Relaxed structures from a DFT study of F on O's site in amorphous In-Ga-Zn oxide (In:Ga:Zn = 3:1:2)

They can include metastable forms and reference structures, such as a clean host or a free molecule. Learned potentials proposed many of the starting structures, and made any amorphous part.

A periodic cell (FGa12In36O95Zn24, charge +1), relaxed in r2SCAN:
168
Lattice="12.8635 0 0 0 12.8635 0 0 0 12.8635" pbc="T T T"
In 9.901 7.787 0.018
Zn 3.121 5.755 0.245
Ga 12.012 9.944 0.159
In 3.682 12.245 0.206
O 6.46 1.413 0.29
Zn 4.155 8.791 0.293
O 6.105 8.824 0.325
O 10.124 9.799 0.253
In 12.77 4.599 0.413
O 12.034 7.985 0.352
O 10.914 3.339 0.484
O 1.392 3.24 0.687
O 4.382 4.095 0.739
O 1.27 6.347 0.783
O 2.987 10.296 0.849
O 3.5 1.282 0.986
Zn 8.333 1.359 1.154
In 6.322 6.808 1.226
O 4.198 7.065 1.244
In 6.926 10.646 1.185
O 7.925 3.451 1.277
In 9.612 4.764 1.386
O 8.496 12.065 1.365
O 8.513 6.806 1.455
O 0.133 0.657 1.575
O 5.281 11.875 1.596
Zn 11.599 2.051 1.724
O 0.003 10.451 1.751
Zn 1.843 1.845 1.918
O 11.573 5.465 2.032
In 5.447 1.028 2.105
In 12.68 7.293 2.229
Ga 1.76 10.153 2.206
O 9.968 1.116 2.535
Ga 4.439 4.246 2.548
O 7.8 9.461 2.656
O 6.048 5.302 2.83
Ga 8.827 7.942 2.909
O 10.665 8.124 2.852
O 1.748 8.481 3.02
Ga 9.237 12.285 2.988
O 2.999 5.141 3.199
In 3.439 7.179 3.191
In 12.639 12.265 3.231
O 7.233 1.398 3.32
O 4.89 2.655 3.315
In 7.372 3.513 3.343
O 12.103 2.921 3.441
O 9.47 4.033 3.472
O 1.738 11.52 3.48
O 10.779 11.501 3.649
O 2.073 2.028 3.774
Zn 10.775 9.629 3.948
O 5.149 7.799 4.087
In 11.426 4.946 4.191
O 0.17 6.607 4.174
O 8.038 11.841 4.325
In 10.361 2.082 4.402
O 8 7.352 4.397
Zn 7.451 9.955 4.503
Zn 1.712 5.271 4.605
Zn 3.715 1.91 4.711
Ga 0.591 2.315 4.762
O 12.424 0.694 4.93
In 6.378 6.169 4.921
Zn 7.444 0.638 5.133
Ga 2.603 11.556 5.095
O 3.99 12.759 5.074
O 6.716 4.095 5.213
In 1.217 8.204 5.233
F 12.488 9.659 5.208
O 9.381 9.677 5.303
O 0.424 4.175 5.389
O 2.768 6.791 5.404
O 10.405 6.213 5.568
O 2.773 9.725 5.565
O 9.35 0.877 5.756
Zn 9.533 11.657 5.786
O 10.719 3.457 5.959
In 4.534 8.587 5.963
O 6.262 9.709 5.969
In 8.987 7.846 6.216
O 4.295 2.439 6.511
O 1.247 1.989 6.616
O 7.91 6.075 6.721
O 5.275 6.689 6.705
O 1.69 11.857 6.687
Zn 11.719 6.735 6.806
O 6.588 0.87 6.935
In 6.296 3.116 6.952
In 0.028 0.19 7.125
In 4.526 0.208 7.056
In 9.476 4.785 7.088
O 0.523 7.509 7.102
O 11.17 11.663 7.14
Zn 3.369 6.282 7.236
Zn 11.775 9.841 7.169
In 12.462 3.57 7.259
Zn 9.843 1.723 7.513
O 10.62 8.344 7.517
O 8.402 11.459 7.479
O 8.415 3.074 7.748
O 3.404 8.365 7.912
In 6.755 10.154 7.905
In 2.423 10.3 7.925
O 4.489 11.117 7.857
O 11.725 1.72 7.987
In 2.695 2.807 7.957
O 11.388 5.225 8.026
O 7.824 8.395 8.235
In 6.673 6.454 8.327
O 3.224 4.813 8.425
Ga 7.5 0.192 8.53
O 0.371 9.813 8.55
Ga 9.923 11.702 8.564
O 6.179 4.289 8.681
O 3.565 0.992 8.752
O 0.897 3.595 8.905
Ga 0.264 7.98 8.888
O 9.296 0.503 9.025
O 6.572 11.651 9.325
O 9.059 6.039 9.357
In 9.671 8.332 9.439
O 0.305 12.665 9.361
Zn 7.584 3.13 9.548
O 6.774 1.346 9.84
O 1.612 7.135 9.809
Ga 4.774 11.197 9.847
Zn 1.621 5.094 9.94
O 5.354 6.567 9.917
O 10.354 10.488 9.858
O 2.848 10.952 9.944
In 12.762 1.991 9.96
Zn 4.59 4.736 9.995
O 11.645 7.541 9.973
In 3.813 7.94 9.955
Zn 2.151 0.025 10.133
O 11 3.347 10.085
Zn 12.388 10.96 10.138
Zn 4.839 1.394 10.17
In 11.103 5.421 10.165
O 5.351 9.447 10.164
O 1.972 1.879 10.742
O 4.867 3.055 11.098
In 8.107 5.828 11.193
O 8.477 8.078 11.239
O 8.161 3.632 11.286
O 2.975 4.998 11.339
O 0.018 5.386 11.332
Zn 6.896 9.275 11.333
O 4.776 12.498 11.254
O 0.262 9.577 11.485
Zn 6.904 0.177 11.592
In 10.044 2.419 11.6
Zn 2.054 10.259 11.644
O 12.038 1.45 11.807
In 0.75 7.414 11.805
O 2.873 8.399 11.761
O 7.471 11.095 11.968
O 8.952 0.774 12.127
In 3.005 2.958 12.215
O 9.991 5.793 12.219
O 11.684 11.667 12.214
O 1.715 12.228 12.153
In 9.529 11.616 12.272
O 6.517 5.612 12.431
Ga 0.081 0.11 12.618
In 6.346 3.491 12.611

A periodic cell (FGa12In36O95Zn24, charge +1), relaxed in HSE06:
168
Lattice="12.8635 0 0 0 12.8635 0 0 0 12.8635" pbc="T T T"
In 9.89 7.797 0.036
Zn 3.109 5.753 0.25
Ga 12.011 9.943 0.165
In 3.68 12.25 0.2
O 6.469 1.441 0.29
Zn 4.15 8.789 0.295
O 6.106 8.831 0.334
O 10.126 9.8 0.264
In 12.771 4.604 0.402
O 12.024 7.984 0.354
O 10.923 3.343 0.491
O 1.395 3.259 0.681
O 4.392 4.097 0.735
O 1.252 6.356 0.767
O 3 10.307 0.859
O 3.498 1.281 0.973
Zn 8.329 1.388 1.18
In 6.318 6.801 1.202
O 4.205 7.064 1.248
In 6.909 10.651 1.198
O 7.923 3.486 1.279
In 9.623 4.769 1.389
O 8.481 12.061 1.396
O 8.492 6.822 1.46
O 0.129 0.652 1.576
O 5.286 11.906 1.581
Zn 11.6 2.048 1.733
O 0.02 10.447 1.743
Zn 1.845 1.857 1.91
O 11.582 5.451 2.036
In 5.445 1.054 2.081
In 12.665 7.282 2.219
Ga 1.769 10.146 2.208
O 9.961 1.12 2.544
Ga 4.444 4.253 2.541
O 7.762 9.464 2.669
O 6.046 5.311 2.827
O 10.638 8.125 2.842
Ga 8.801 7.953 2.914
O 1.766 8.477 3.021
Ga 9.249 12.289 3.001
O 3.011 5.153 3.19
In 3.443 7.18 3.191
In 12.652 12.262 3.23
O 7.223 1.432 3.315
O 4.871 2.653 3.297
In 7.375 3.539 3.34
O 12.091 2.916 3.453
O 9.47 4.033 3.469
O 1.733 11.503 3.492
O 10.795 11.496 3.623
O 2.063 2.053 3.77
Zn 10.778 9.624 3.949
O 5.128 7.794 4.111
In 11.437 4.94 4.188
O 0.172 6.611 4.152
O 8.051 11.851 4.333
In 10.347 2.1 4.393
O 7.993 7.342 4.406
Zn 7.443 9.97 4.52
Zn 1.706 5.269 4.588
Zn 3.708 1.901 4.703
Ga 0.584 2.309 4.762
O 12.449 0.678 4.924
In 6.368 6.179 4.917
Zn 7.455 0.651 5.126
Ga 2.588 11.543 5.111
O 3.961 12.758 5.104
O 6.712 4.113 5.208
In 1.224 8.185 5.232
F 12.482 9.622 5.207
O 9.368 9.66 5.293
O 0.417 4.17 5.387
O 2.76 6.774 5.41
O 10.412 6.192 5.556
O 2.769 9.712 5.568
O 9.359 0.886 5.737
Zn 9.538 11.651 5.784
O 10.723 3.443 5.956
In 4.526 8.592 5.974
O 6.239 9.722 5.985
In 9 7.827 6.204
O 4.301 2.446 6.503
O 1.242 1.988 6.615
O 7.931 6.075 6.744
O 5.286 6.7 6.701
O 1.658 11.83 6.688
Zn 11.704 6.721 6.826
O 6.584 0.881 6.936
In 6.293 3.13 6.942
In 0.024 0.187 7.123
In 4.529 0.222 7.063
In 9.478 4.766 7.054
O 0.511 7.505 7.091
O 11.173 11.655 7.128
Zn 3.385 6.277 7.237
Zn 11.782 9.829 7.182
In 12.465 3.555 7.257
Zn 9.845 1.718 7.505
O 10.608 8.331 7.504
O 8.401 11.454 7.466
O 8.415 3.076 7.734
In 2.693 2.806 7.937
O 3.408 8.383 7.921
In 6.781 10.146 7.9
In 2.426 10.31 7.936
O 4.466 11.147 7.868
O 11.732 1.716 7.987
O 11.371 5.192 8.015
O 7.821 8.388 8.244
In 6.669 6.457 8.32
O 3.221 4.794 8.411
Ga 7.494 0.189 8.525
O 0.388 9.796 8.548
Ga 9.92 11.69 8.546
O 3.571 1.021 8.744
O 6.189 4.292 8.665
O 0.898 3.58 8.899
Ga 0.284 7.968 8.878
O 9.289 0.486 9.002
O 6.572 11.639 9.302
O 9.09 6.05 9.397
In 9.679 8.311 9.433
O 0.303 12.665 9.358
Zn 7.582 3.126 9.542
O 6.782 1.333 9.846
O 1.615 7.13 9.815
O 10.387 10.448 9.786
Ga 4.775 11.196 9.842
Zn 1.623 5.085 9.941
O 5.327 6.57 9.877
O 11.657 7.523 9.94
O 2.847 10.953 9.947
In 12.768 1.984 9.961
Zn 4.582 4.737 9.986
In 3.819 7.961 9.957
Zn 2.144 0.023 10.141
O 11.017 3.345 10.111
In 11.109 5.413 10.148
Zn 12.381 10.94 10.123
Zn 4.842 1.396 10.177
O 5.351 9.455 10.185
O 1.967 1.871 10.762
O 4.872 3.061 11.1
In 8.144 5.824 11.214
O 8.498 8.084 11.244
O 8.171 3.634 11.28
O 2.967 4.982 11.345
O 0.002 5.395 11.333
Zn 6.911 9.288 11.349
O 4.771 12.495 11.251
O 0.255 9.572 11.494
Zn 6.917 0.189 11.605
In 10.062 2.425 11.617
Zn 2.049 10.253 11.645
O 12.043 1.439 11.8
In 0.734 7.415 11.796
O 2.875 8.399 11.754
O 7.487 11.112 11.993
O 8.976 0.791 12.167
In 3.005 2.962 12.21
O 11.668 11.665 12.232
O 1.711 12.219 12.165
O 9.993 5.803 12.26
O 6.53 5.62 12.409
In 9.526 11.64 12.365
Ga 0.076 0.101 12.618
In 6.353 3.506 12.6

A periodic cell (FGa12In36O95Zn24, charge -1), relaxed in r2SCAN:
168
Lattice="12.8635 0 0 0 12.8635 0 0 0 12.8635" pbc="T T T"
In 9.898 7.772 0.014
Ga 12.007 9.945 0.156
In 3.676 12.231 0.213
O 6.443 1.42 0.297
Zn 3.137 5.747 0.258
Zn 4.161 8.78 0.335
O 6.112 8.81 0.341
O 10.112 9.784 0.265
O 12.032 7.984 0.359
O 10.905 3.325 0.501
In 12.775 4.58 0.452
O 1.388 3.209 0.719
O 4.373 4.088 0.77
O 1.278 6.322 0.804
O 3.005 10.293 0.849
O 3.495 1.268 0.997
Zn 8.325 1.395 1.117
In 6.916 10.628 1.2
O 7.918 3.448 1.285
In 6.327 6.823 1.298
O 4.193 7.049 1.28
In 9.603 4.769 1.39
O 8.438 12.092 1.359
O 8.533 6.819 1.481
O 0.105 0.627 1.613
O 5.28 11.871 1.601
Zn 11.584 2.021 1.741
O 0.019 10.492 1.714
Zn 1.82 1.784 1.937
O 11.555 5.484 2.008
In 5.448 1.015 2.125
Ga 1.766 10.178 2.209
In 12.687 7.314 2.251
O 9.889 1.191 2.519
Ga 4.446 4.264 2.582
O 7.774 9.432 2.667
O 6.084 5.27 2.845
Ga 8.866 7.959 2.936
O 10.695 8.172 2.875
O 1.684 8.494 2.974
Ga 9.118 12.372 2.998
In 3.356 7.22 3.218
O 4.906 2.658 3.317
O 3.039 5.15 3.298
In 12.645 12.187 3.3
O 7.225 1.367 3.36
O 12.109 2.928 3.444
In 7.394 3.484 3.362
O 1.88 11.63 3.377
O 9.479 4.045 3.48
O 10.662 11.599 3.578
O 2.081 2.034 3.785
Zn 10.841 9.719 3.93
O 5.15 7.75 4.033
In 11.436 4.942 4.183
O 0.148 6.533 4.154
O 7.961 11.816 4.34
In 10.386 2.056 4.416
O 8.037 7.309 4.403
Zn 7.437 9.918 4.521
F 12.647 10.405 4.643
Zn 3.731 1.913 4.708
Zn 1.698 5.332 4.666
Ga 0.603 2.323 4.776
O 12.413 0.715 4.94
In 6.38 6.152 4.927
Ga 2.669 11.56 5.04
O 4.059 12.785 5.054
Zn 7.413 0.599 5.186
O 6.752 4.068 5.232
O 9.405 9.645 5.267
O 0.436 4.16 5.422
O 2.664 6.959 5.389
In 0.969 8.296 5.369
O 10.455 6.178 5.614
O 2.858 9.778 5.572
O 9.35 0.836 5.747
Zn 9.565 11.622 5.734
In 4.486 8.484 5.935
O 10.707 3.406 5.989
O 6.239 9.618 5.966
In 9.053 7.808 6.209
O 4.297 2.441 6.515
O 1.255 1.979 6.63
O 7.92 6.057 6.736
O 5.225 6.629 6.669
O 1.798 11.927 6.676
Zn 11.801 6.674 6.858
Zn 11.974 9.723 6.916
O 6.578 0.843 6.976
In 6.297 3.096 6.961
In 0.046 0.145 7.104
In 4.49 0.204 7.063
In 9.472 4.757 7.111
O 11.235 11.543 7.097
In 12.462 3.539 7.283
Zn 2.863 6.421 7.341
O 0.751 6.966 7.356
O 8.417 11.414 7.432
Zn 9.851 1.687 7.512
O 10.706 8.3 7.503
O 8.414 3.034 7.77
In 2.698 2.832 7.948
In 6.764 10.123 7.87
In 2.45 10.288 7.876
O 4.526 11.123 7.885
O 11.739 1.666 7.992
O 3.391 8.345 7.963
O 11.354 5.157 8.062
O 7.846 8.37 8.226
In 6.597 6.448 8.271
O 3.179 4.845 8.431
Ga 7.523 0.139 8.544
O 0.425 9.687 8.516
Ga 9.963 11.611 8.495
O 6.163 4.262 8.69
O 3.566 1.016 8.764
O 0.89 3.547 8.942
Ga 0.309 7.871 8.926
O 9.331 0.417 8.992
O 6.625 11.584 9.343
O 0.317 12.601 9.345
O 9.084 6.017 9.38
In 9.705 8.298 9.415
Zn 7.572 3.106 9.563
O 10.381 10.429 9.825
Ga 4.795 11.175 9.85
O 6.791 1.303 9.851
O 1.663 7.1 9.924
O 2.857 10.944 9.934
In 12.76 1.929 9.968
Zn 4.565 4.726 9.976
Zn 1.602 5.052 9.986
O 5.386 6.545 9.951
O 11.667 7.495 10.007
In 3.827 7.916 10.002
O 10.997 3.301 10.091
Zn 12.406 10.863 10.06
Zn 2.154 12.859 10.138
Zn 4.85 1.385 10.175
In 11.088 5.382 10.195
O 5.346 9.427 10.203
O 1.964 1.831 10.787
O 4.867 3.044 11.108
In 8.067 5.842 11.179
O 8.486 8.073 11.23
O 8.142 3.631 11.296
Zn 6.91 9.263 11.337
O 4.788 12.483 11.257
O 2.979 4.957 11.367
O 0.006 5.347 11.365
O 0.261 9.57 11.482
Zn 6.894 0.16 11.61
In 10.048 2.412 11.621
Zn 2.062 10.242 11.64
O 12.038 1.424 11.827
In 0.749 7.397 11.848
O 2.89 8.4 11.803
O 7.469 11.08 11.983
O 8.939 0.77 12.116
In 3.002 2.928 12.244
O 9.958 5.775 12.223
O 11.654 11.659 12.227
O 1.703 12.204 12.171
In 9.519 11.612 12.305
O 6.529 5.627 12.488
In 6.33 3.508 12.63
Ga 0.067 0.074 12.653

A periodic cell (FGa12In36O95Zn24, charge -1), relaxed in HSE06:
168
Lattice="12.8635 0 0 0 12.8635 0 0 0 12.8635" pbc="T T T"
In 9.89 7.785 0.036
Ga 12.002 9.954 0.16
In 3.672 12.241 0.21
O 6.449 1.449 0.296
Zn 3.126 5.743 0.263
Zn 4.152 8.78 0.343
O 10.111 9.788 0.28
In 12.774 4.582 0.431
O 12.026 7.993 0.362
O 6.109 8.821 0.36
O 10.91 3.324 0.5
O 1.396 3.233 0.707
O 4.386 4.092 0.769
O 1.262 6.327 0.775
O 3.02 10.311 0.859
O 3.493 1.273 0.978
Zn 8.32 1.425 1.141
In 6.895 10.638 1.218
O 7.917 3.478 1.286
In 6.32 6.819 1.28
O 4.196 7.048 1.289
In 9.614 4.776 1.387
O 8.414 12.102 1.388
O 8.51 6.842 1.488
O 0.105 0.636 1.61
O 5.284 11.908 1.588
O 0.04 10.505 1.697
Zn 11.581 2.029 1.751
Zn 1.823 1.808 1.929
O 11.566 5.473 1.987
In 5.448 1.047 2.102
In 12.683 7.301 2.234
Ga 1.774 10.178 2.211
O 9.886 1.2 2.541
Ga 4.458 4.274 2.578
O 7.751 9.448 2.682
O 6.09 5.279 2.846
Ga 8.847 7.977 2.942
O 10.677 8.17 2.863
O 1.69 8.483 2.942
Ga 9.123 12.377 3.011
In 3.349 7.225 3.226
O 4.884 2.657 3.303
O 3.056 5.163 3.296
In 12.656 12.188 3.282
O 7.213 1.404 3.36
O 12.114 2.934 3.449
In 7.422 3.51 3.363
O 1.889 11.624 3.384
O 9.49 4.066 3.461
O 10.672 11.602 3.544
O 2.077 2.046 3.782
Zn 10.856 9.72 3.92
O 5.125 7.747 4.049
O 0.149 6.501 4.113
In 11.445 4.931 4.162
O 7.972 11.827 4.35
In 10.433 2.018 4.428
O 8.032 7.314 4.413
Zn 7.432 9.931 4.542
F 12.653 10.428 4.573
Zn 3.728 1.904 4.706
Zn 1.696 5.326 4.652
Ga 0.611 2.321 4.782
O 12.412 0.719 4.924
In 6.378 6.167 4.918
Ga 2.657 11.549 5.056
O 4.029 12.789 5.093
Zn 7.433 0.617 5.183
O 6.77 4.088 5.229
O 9.408 9.627 5.253
O 0.446 4.147 5.436
O 2.636 6.961 5.399
In 0.929 8.27 5.378
O 10.467 6.153 5.592
O 2.887 9.785 5.592
O 9.367 0.828 5.743
Zn 9.573 11.606 5.733
In 4.479 8.476 5.946
O 10.72 3.386 5.968
O 6.221 9.625 5.983
In 9.076 7.79 6.196
O 4.307 2.454 6.51
O 1.255 1.962 6.63
O 5.267 6.649 6.653
O 1.747 11.889 6.67
O 7.955 6.063 6.763
In 6.294 3.112 6.949
Zn 11.78 6.65 6.88
Zn 11.996 9.684 6.904
O 6.581 0.854 6.978
In 9.47 4.723 7.041
In 0.038 0.137 7.105
In 4.506 0.214 7.074
O 11.245 11.52 7.09
In 12.46 3.53 7.283
Zn 2.789 6.43 7.369
O 0.732 6.876 7.409
O 8.42 11.399 7.422
Zn 9.85 1.674 7.517
O 10.687 8.27 7.506
O 8.414 3.032 7.753
In 2.694 2.829 7.929
In 6.786 10.115 7.865
In 2.453 10.284 7.87
O 4.505 11.146 7.895
O 11.745 1.663 7.987
O 11.309 5.113 8.049
O 3.382 8.341 7.978
O 7.835 8.366 8.247
In 6.6 6.455 8.264
O 3.169 4.827 8.419
Ga 7.521 0.133 8.543
O 0.447 9.656 8.52
Ga 9.965 11.587 8.478
O 6.175 4.267 8.671
O 3.578 1.043 8.752
O 0.888 3.53 8.933
Ga 0.32 7.849 8.932
O 9.329 0.389 8.974
O 6.62 11.573 9.32
O 0.311 12.599 9.341
O 9.104 6.041 9.434
In 9.704 8.276 9.417
Zn 7.571 3.108 9.556
O 10.407 10.389 9.772
Ga 4.788 11.172 9.845
O 6.801 1.293 9.856
O 5.361 6.551 9.914
O 1.667 7.098 9.948
O 2.851 10.942 9.929
In 12.767 1.922 9.965
Zn 4.557 4.73 9.959
Zn 1.597 5.042 9.991
O 11.672 7.476 9.995
In 3.83 7.933 10.009
Zn 12.411 10.828 10.019
O 11.009 3.296 10.112
Zn 2.145 12.852 10.142
Zn 4.854 1.388 10.18
In 11.084 5.373 10.175
O 5.339 9.437 10.232
O 1.966 1.824 10.793
O 4.874 3.052 11.107
In 8.098 5.845 11.211
O 8.5 8.084 11.249
O 8.147 3.638 11.29
O 4.778 12.481 11.252
O 2.972 4.94 11.371
O 12.848 5.35 11.357
Zn 6.919 9.278 11.358
O 0.248 9.577 11.489
Zn 6.903 0.172 11.623
In 10.065 2.411 11.631
Zn 2.055 10.241 11.637
O 12.048 1.417 11.815
In 0.724 7.401 11.841
O 2.891 8.409 11.8
O 7.48 11.099 12.012
O 8.96 0.787 12.154
In 3.005 2.93 12.235
O 1.699 12.2 12.179
O 9.959 5.788 12.265
O 11.626 11.672 12.273
In 9.511 11.635 12.395
O 6.535 5.636 12.474
In 6.335 3.524 12.619
Ga 0.062 0.07 12.655
